Relaxed surfaces of IrAl2 (Fm-3m)

Miller indices refer to the conventional cell with roughly a = 5.8 Å. A slab's termination, or an adsorbate's site, needn't be the most stable one. Unless it was free, the lattice is the bulk crystal's, which may come from another functional.

A (111) slab (10 Al and 5 Ir atoms), relaxed in r2SCAN:
15
Lattice="4.1378 0 0 -2.0689 3.5835 0 0 0 29.5233" pbc="T T F"
Al 2.069 1.194 7.439
Ir 0 0 8.049
Al 0 2.389 8.885
Al 0 0 10.529
Ir 0 2.389 11.394
Al 2.069 1.194 12.22
Al 0 2.389 13.925
Ir 2.069 1.194 14.762
Al 0 0 15.599
Al 2.069 1.194 17.303
Ir 0 0 18.13
Al 0 2.389 18.994
Al 0 0 20.638
Ir 0 2.389 21.474
Al 2.069 1.194 22.084

A (110) slab (16 Al and 8 Ir atoms), relaxed in r2SCAN:
24
Lattice="4.1378 0 0 0 5.8518 0 0 0 28.8024" pbc="T T F"
Ir 0 0 7.203
Al 2.069 1.363 7.289
Al 2.069 4.489 7.289
Al 0 1.425 9.233
Ir 2.069 2.926 9.19
Al 0 4.427 9.233
Ir 0 0 11.332
Al 2.069 1.47 11.281
Al 2.069 4.382 11.281
Al 0 1.476 13.373
Ir 2.069 2.926 13.37
Al 0 4.376 13.373
Ir 0 0 15.433
Al 2.069 1.45 15.429
Al 2.069 4.402 15.429
Al 0 1.456 17.522
Ir 2.069 2.926 17.47
Al 0 4.396 17.522
Ir 0 0 19.612
Al 2.069 1.501 19.569
Al 2.069 4.351 19.569
Al 0 1.563 21.514
Al 0 4.288 21.514
Ir 2.069 2.926 21.599

A (331) slab (20 Al and 10 Ir atoms), relaxed in r2SCAN:
30
Lattice="4.1378 0 0 2.0689 9.0182 0 0 0 27.0736" pbc="T T F"
Al 2.069 1.382 7.334
Ir 4.138 0.023 7.514
Al 4.138 7.722 7.915
Al 4.138 4.617 8.706
Ir 2.069 3.276 8.899
Al 4.138 1.827 9.191
Al 2.069 8.115 9.818
Ir 4.138 6.648 10.122
Al 2.069 5.248 10.529
Al 2.069 2.377 11.188
Ir 4.138 0.958 11.564
Al 4.138 8.523 11.833
Al 4.138 5.716 12.496
Ir 2.069 4.288 12.87
Al 4.138 2.895 13.197
Al 2.069 8.971 13.876
Ir 4.138 7.578 14.204
Al 2.069 6.15 14.577
Al 2.069 3.343 15.24
Ir 4.138 1.89 15.51
Al 2.069 0.471 15.886
Al 4.138 6.618 16.544
Ir 2.069 5.218 16.951
Al 4.138 3.751 17.255
Al 4.138 1.02 17.882
Ir 4.138 8.59 18.174
Al 2.069 7.249 18.368
Al 2.069 4.144 19.159
Ir 4.138 2.825 19.56
Al 2.069 1.466 19.739
